Relaxed surfaces of Hf10Pt3B17 (Cmcm)

Miller indices refer to the conventional cell with roughly a = 3.5 Å, b = 119.8 Å, c = 3.2 Å. A slab's termination, or an adsorbate's site, needn't be the most stable one. Unless it was free, the lattice is the bulk crystal's, which may come from another functional.

A (010) slab (34 B, 20 Hf and 6 Pt atoms), relaxed in r2SCAN:
60
Lattice="3.1539 0 0 0 3.4963 0 0 0 72.9889" pbc="T T F"
Pt 2.365 0 7.488
Hf 0.788 1.748 8.937
Pt 2.365 0 10.415
Pt 0.788 1.748 12.004
Hf 2.365 0 13.412
B 0.788 1.748 14.351
B 2.365 1.748 15.242
Hf 0.788 0 16.143
B 2.365 1.748 17.052
B 0.788 1.748 17.959
Hf 2.365 0 18.861
B 0.788 1.748 19.765
B 2.365 1.748 20.67
Hf 0.788 0 21.577
B 2.365 1.748 22.479
B 0.788 1.748 23.384
Hf 2.365 0 24.287
B 0.788 1.748 25.192
B 2.365 1.748 26.096
Hf 0.788 0 27
B 2.365 1.748 27.904
B 0.788 1.748 28.809
Hf 2.365 0 29.713
B 0.788 1.748 30.617
B 2.365 1.748 31.522
Hf 0.788 0 32.425
B 2.365 1.748 33.329
B 0.788 1.748 34.234
Hf 2.365 0 35.138
B 0.788 1.748 36.042
B 2.365 1.748 36.947
Hf 0.788 0 37.851
B 2.365 1.748 38.755
B 0.788 1.748 39.66
Hf 2.365 0 40.563
B 0.788 1.748 41.467
B 2.365 1.748 42.372
Hf 0.788 0 43.276
B 2.365 1.748 44.18
B 0.788 1.748 45.085
Hf 2.365 0 45.989
B 0.788 1.748 46.892
B 2.365 1.748 47.797
Hf 0.788 0 48.702
B 2.365 1.748 49.605
B 0.788 1.748 50.51
Hf 2.365 0 51.412
B 0.788 1.748 52.319
B 2.365 1.748 53.224
Hf 0.788 0 54.128
B 2.365 1.748 55.03
B 0.788 1.748 55.937
Hf 2.365 0 56.846
B 0.788 1.748 57.747
B 2.365 1.748 58.638
Hf 0.788 0 59.577
Pt 2.365 1.748 60.985
Pt 0.788 0 62.574
Hf 2.365 1.748 64.052
Pt 0.788 0 65.501

A (010) slab with B17Hf10Pt beyond the crystal's formula (136 B, 80 Hf and 22 Pt atoms), relaxed in r2SCAN:
238
Lattice="3.1539 0 0 0 6.9926 0 0 0 132.6599" pbc="T T F"
Pt 2.365 0 7.423
Hf 0.788 1.624 9.02
Hf 0.788 5.369 9.019
Pt 2.365 3.496 10.082
Pt 2.365 0 10.508
Pt 0.788 1.844 11.958
Pt 0.788 5.148 11.958
Hf 2.365 0 13.398
Hf 2.365 3.496 13.449
B 0.788 1.741 14.354
B 0.788 5.252 14.354
B 2.365 1.743 15.242
B 2.365 5.249 15.242
Hf 0.788 0 16.141
Hf 0.788 3.496 16.145
B 2.365 1.745 17.056
B 2.365 5.247 17.056
B 0.788 1.747 17.963
B 0.788 5.246 17.963
Hf 2.365 0 18.864
Hf 2.365 3.496 18.864
B 0.788 1.748 19.768
B 0.788 5.245 19.768
B 2.365 1.748 20.672
B 2.365 5.245 20.672
Hf 0.788 0 21.582
Hf 0.788 3.496 21.58
B 2.365 1.748 22.481
B 2.365 5.244 22.481
B 0.788 1.748 23.386
B 0.788 5.244 23.386
Hf 2.365 0 24.289
Hf 2.365 3.496 24.289
B 0.788 1.748 25.193
B 0.788 5.245 25.193
B 2.365 1.748 26.098
B 2.365 5.244 26.098
Hf 0.788 0 27.001
Hf 0.788 3.496 27.001
B 2.365 1.748 27.906
B 2.365 5.244 27.906
B 0.788 1.748 28.81
B 0.788 5.244 28.81
Hf 2.365 0 29.714
Hf 2.365 3.496 29.714
B 0.788 1.748 30.618
B 0.788 5.244 30.618
B 2.365 1.748 31.523
B 2.365 5.244 31.523
Hf 0.788 0 32.426
Hf 0.788 3.496 32.426
B 2.365 1.748 33.33
B 2.365 5.244 33.33
B 0.788 1.748 34.235
B 0.788 5.244 34.235
Hf 2.365 0 35.139
Hf 2.365 3.496 35.139
B 0.788 1.748 36.043
B 0.788 5.244 36.043
B 2.365 1.748 36.947
B 2.365 5.244 36.947
Hf 0.788 0 37.851
Hf 0.788 3.496 37.851
B 2.365 1.748 38.755
B 2.365 5.244 38.755
B 0.788 1.748 39.66
B 0.788 5.244 39.66
Hf 2.365 0 40.564
Hf 2.365 3.496 40.564
B 0.788 1.748 41.467
B 0.788 5.244 41.467
B 2.365 1.748 42.372
B 2.365 5.244 42.372
Hf 0.788 0 43.276
Hf 0.788 3.496 43.276
B 2.365 1.748 44.18
B 2.365 5.244 44.18
B 0.788 1.748 45.084
B 0.788 5.244 45.084
Hf 2.365 0 45.989
Hf 2.365 3.496 45.989
B 0.788 1.748 46.892
B 0.788 5.244 46.892
B 2.365 1.748 47.797
B 2.365 5.244 47.797
Hf 0.788 0 48.701
Hf 0.788 3.496 48.701
B 2.365 1.748 49.604
B 2.365 5.244 49.604
B 0.788 1.748 50.509
B 0.788 5.244 50.509
Hf 2.365 0 51.411
Hf 2.365 3.496 51.411
B 0.788 1.748 52.317
B 0.788 5.244 52.317
B 2.365 1.748 53.222
B 2.365 5.244 53.222
Hf 0.788 0 54.124
Hf 0.788 3.496 54.124
B 2.365 1.748 55.029
B 2.365 5.244 55.029
B 0.788 1.748 55.936
B 0.788 5.244 55.936
Hf 2.365 0 56.845
Hf 2.365 3.496 56.845
B 0.788 1.748 57.746
B 0.788 5.244 57.746
B 2.365 1.748 58.636
B 2.365 5.244 58.636
Hf 0.788 0 59.595
Hf 0.788 3.496 59.595
Pt 2.365 1.748 60.98
Pt 2.365 5.244 60.98
Pt 0.788 0 62.605
Pt 0.788 3.496 62.605
Hf 2.365 1.748 64.069
Hf 2.365 5.244 64.069
Pt 0.788 0 65.49
Pt 0.788 3.496 65.49
Pt 2.365 1.748 67.17
Pt 2.365 5.244 67.17
Hf 0.788 0 68.591
Hf 0.788 3.496 68.591
Pt 2.365 1.748 70.055
Pt 2.365 5.244 70.055
Pt 0.788 0 71.68
Pt 0.788 3.496 71.68
Hf 2.365 1.748 73.065
Hf 2.365 5.244 73.065
B 0.788 0 74.024
B 0.788 3.496 74.024
B 2.365 0 74.914
B 2.365 3.496 74.914
Hf 0.788 1.748 75.815
Hf 0.788 5.244 75.815
B 2.365 0 76.724
B 2.365 3.496 76.724
B 0.788 0 77.631
B 0.788 3.496 77.631
Hf 2.365 1.748 78.535
Hf 2.365 5.244 78.535
B 0.788 0 79.438
B 0.788 3.496 79.438
B 2.365 0 80.343
B 2.365 3.496 80.343
Hf 0.788 1.748 81.249
Hf 0.788 5.244 81.249
B 2.365 0 82.151
B 2.365 3.496 82.151
B 0.788 0 83.056
B 0.788 3.496 83.056
Hf 2.365 1.748 83.959
Hf 2.365 5.244 83.959
B 0.788 0 84.863
B 0.788 3.496 84.863
B 2.365 0 85.768
B 2.365 3.496 85.768
Hf 0.788 1.748 86.671
Hf 0.788 5.244 86.671
B 2.365 0 87.575
B 2.365 3.496 87.575
B 0.788 0 88.48
B 0.788 3.496 88.48
Hf 2.365 1.748 89.384
Hf 2.365 5.244 89.384
B 0.788 0 90.288
B 0.788 3.496 90.288
B 2.365 0 91.193
B 2.365 3.496 91.193
Hf 0.788 1.748 92.096
Hf 0.788 5.244 92.096
B 2.365 0 93
B 2.365 3.496 93
B 0.788 0 93.905
B 0.788 3.496 93.905
Hf 2.365 1.748 94.809
Hf 2.365 5.244 94.809
B 0.788 0 95.713
B 0.788 3.496 95.713
B 2.365 0 96.617
B 2.365 3.496 96.617
Hf 0.788 1.748 97.521
Hf 0.788 5.244 97.521
B 2.365 0 98.425
B 2.365 3.496 98.425
B 0.788 0 99.33
B 0.788 3.496 99.33
Hf 2.365 1.748 100.234
Hf 2.365 5.244 100.234
B 0.788 0 101.137
B 0.788 3.496 101.137
B 2.365 0 102.042
B 2.365 3.496 102.042
Hf 0.788 1.748 102.946
Hf 0.788 5.244 102.946
B 2.365 0 103.85
B 2.365 3.496 103.85
B 0.788 0 104.754
B 0.788 3.496 104.754
Hf 2.365 1.748 105.659
Hf 2.365 5.244 105.659
B 0.788 0 106.562
B 0.788 3.496 106.562
B 2.365 0 107.467
B 2.365 3.496 107.467
Hf 0.788 1.748 108.371
Hf 0.788 5.244 108.371
B 2.365 0 109.274
B 2.365 3.496 109.274
B 0.788 0 110.179
B 0.788 3.496 110.179
Hf 2.365 1.748 111.08
Hf 2.365 5.244 111.078
B 0.788 0 111.988
B 0.788 3.497 111.988
B 2.365 0 112.891
B 2.365 3.497 112.891
Hf 0.788 1.748 113.796
Hf 0.788 5.244 113.796
B 2.365 3.498 114.697
B 2.365 6.991 114.697
B 0.788 3.499 115.604
B 0.788 6.99 115.604
Hf 2.365 1.748 116.514
Hf 2.365 5.244 116.519
B 0.788 3.501 117.417
B 0.788 6.988 117.417
B 2.365 3.504 118.306
B 2.365 6.985 118.306
Hf 0.788 1.748 119.211
Hf 0.788 5.244 119.262
Pt 2.365 0.096 120.702
Pt 2.365 3.4 120.702
Pt 0.788 5.244 122.152
Pt 0.788 1.748 122.578
Hf 2.365 3.621 123.64
Hf 2.365 6.868 123.64
Pt 0.788 5.244 125.237

A (010) slab with Hf2Pt4 beyond the crystal's formula (34 B, 22 Hf and 10 Pt atoms), relaxed in r2SCAN:
66
Lattice="3.1539 0 0 0 3.4963 0 0 0 82.1191" pbc="T T F"
Pt 0.788 0 7.505
Hf 2.365 1.748 8.976
Pt 0.788 0 10.435
Pt 2.365 1.748 12.062
Hf 0.788 0 13.486
Pt 2.365 1.748 14.954
Pt 0.788 0 16.575
Hf 2.365 1.748 17.958
B 0.788 0 18.916
B 2.365 0 19.806
Hf 0.788 1.748 20.707
B 2.365 0 21.615
B 0.788 0 22.523
Hf 2.365 1.748 23.427
B 0.788 0 24.33
B 2.365 0 25.235
Hf 0.788 1.748 26.141
B 2.365 0 27.044
B 0.788 0 27.949
Hf 2.365 1.748 28.852
B 0.788 0 29.756
B 2.365 0 30.661
Hf 0.788 1.748 31.565
B 2.365 0 32.469
B 0.788 0 33.374
Hf 2.365 1.748 34.278
B 0.788 0 35.182
B 2.365 0 36.087
Hf 0.788 1.748 36.99
B 2.365 0 37.894
B 0.788 0 38.799
Hf 2.365 1.748 39.703
B 0.788 0 40.607
B 2.365 0 41.512
Hf 0.788 1.748 42.416
B 2.365 0 43.32
B 0.788 0 44.225
Hf 2.365 1.748 45.129
B 0.788 0 46.032
B 2.365 0 46.937
Hf 0.788 1.748 47.841
B 2.365 0 48.745
B 0.788 0 49.65
Hf 2.365 1.748 50.555
B 0.788 0 51.458
B 2.365 0 52.363
Hf 0.788 1.748 53.267
B 2.365 0 54.17
B 0.788 0 55.075
Hf 2.365 1.748 55.978
B 0.788 0 56.884
B 2.365 0 57.789
Hf 0.788 1.748 58.692
B 2.365 0 59.596
B 0.788 0 60.504
Hf 2.365 1.748 61.412
B 0.788 0 62.313
B 2.365 0 63.203
Hf 0.788 1.748 64.161
Pt 2.365 0 65.544
Pt 0.788 1.748 67.165
Hf 2.365 0 68.633
Pt 0.788 1.748 70.058
Pt 2.365 0 71.684
Hf 0.788 1.748 73.143
Pt 2.365 0 74.614

A (010) slab with B34Hf18Pt2 beyond the crystal's formula (68 B, 38 Hf and 8 Pt atoms), relaxed in r2SCAN:
114
Lattice="3.1539 0 0 0 3.4963 0 0 0 123.6417" pbc="T T F"
Pt 0.788 0 7.507
Hf 2.365 1.748 8.916
B 0.788 0 9.86
B 2.365 0 10.729
Hf 0.788 1.748 11.629
B 2.365 0 12.548
B 0.788 0 13.453
Hf 2.365 1.748 14.35
B 0.788 0 15.258
B 2.365 0 16.161
Hf 0.788 1.748 17.07
B 2.365 0 17.97
B 0.788 0 18.874
Hf 2.365 1.748 19.778
B 0.788 0 20.683
B 2.365 0 21.587
Hf 0.788 1.748 22.491
B 2.365 0 23.395
B 0.788 0 24.299
Hf 2.365 1.748 25.203
B 0.788 0 26.107
B 2.365 0 27.012
Hf 0.788 1.748 27.916
B 2.365 0 28.82
B 0.788 0 29.724
Hf 2.365 1.748 30.628
B 0.788 0 31.532
B 2.365 0 32.437
Hf 0.788 1.748 33.34
B 2.365 0 34.244
B 0.788 0 35.149
Hf 2.365 1.748 36.053
B 0.788 0 36.957
B 2.365 0 37.861
Hf 0.788 1.748 38.765
B 2.365 0 39.67
B 0.788 0 40.574
Hf 2.365 1.748 41.478
B 0.788 0 42.382
B 2.365 0 43.286
Hf 0.788 1.748 44.191
B 2.365 0 45.094
B 0.788 0 45.999
Hf 2.365 1.748 46.902
B 0.788 0 47.808
B 2.365 0 48.713
Hf 0.788 1.748 49.615
B 2.365 0 50.519
B 0.788 0 51.428
Hf 2.365 1.748 52.336
B 0.788 0 53.237
B 2.365 0 54.127
Hf 0.788 1.748 55.087
Pt 2.365 0 56.469
Pt 0.788 1.748 58.096
Hf 2.365 0 59.559
Pt 0.788 1.748 60.981
Pt 2.365 0 62.661
Hf 0.788 1.748 64.082
Pt 2.365 0 65.546
Pt 0.788 1.748 67.172
Hf 2.365 0 68.555
B 0.788 1.748 69.515
B 2.365 1.748 70.405
Hf 0.788 0 71.306
B 2.365 1.748 72.214
B 0.788 1.748 73.122
Hf 2.365 0 74.026
B 0.788 1.748 74.929
B 2.365 1.748 75.834
Hf 0.788 0 76.74
B 2.365 1.748 77.643
B 0.788 1.748 78.548
Hf 2.365 0 79.451
B 0.788 1.748 80.355
B 2.365 1.748 81.26
Hf 0.788 0 82.163
B 2.365 1.748 83.068
B 0.788 1.748 83.972
Hf 2.365 0 84.876
B 0.788 1.748 85.78
B 2.365 1.748 86.685
Hf 0.788 0 87.589
B 2.365 1.748 88.493
B 0.788 1.748 89.397
Hf 2.365 0 90.301
B 0.788 1.748 91.205
B 2.365 1.748 92.109
Hf 0.788 0 93.014
B 2.365 1.748 93.917
B 0.788 1.748 94.822
Hf 2.365 0 95.726
B 0.788 1.748 96.63
B 2.365 1.748 97.534
Hf 0.788 0 98.438
B 2.365 1.748 99.342
B 0.788 1.748 100.246
Hf 2.365 0 101.151
B 0.788 1.748 102.054
B 2.365 1.748 102.959
Hf 0.788 0 103.864
B 2.365 1.748 104.767
B 0.788 1.748 105.672
Hf 2.365 0 106.572
B 0.788 1.748 107.481
B 2.365 1.748 108.384
Hf 0.788 0 109.292
B 2.365 1.748 110.189
B 0.788 1.748 111.094
Hf 2.365 0 112.013
B 0.788 1.748 112.912
B 2.365 1.748 113.782
Hf 0.788 0 114.726
Pt 2.365 1.748 116.134
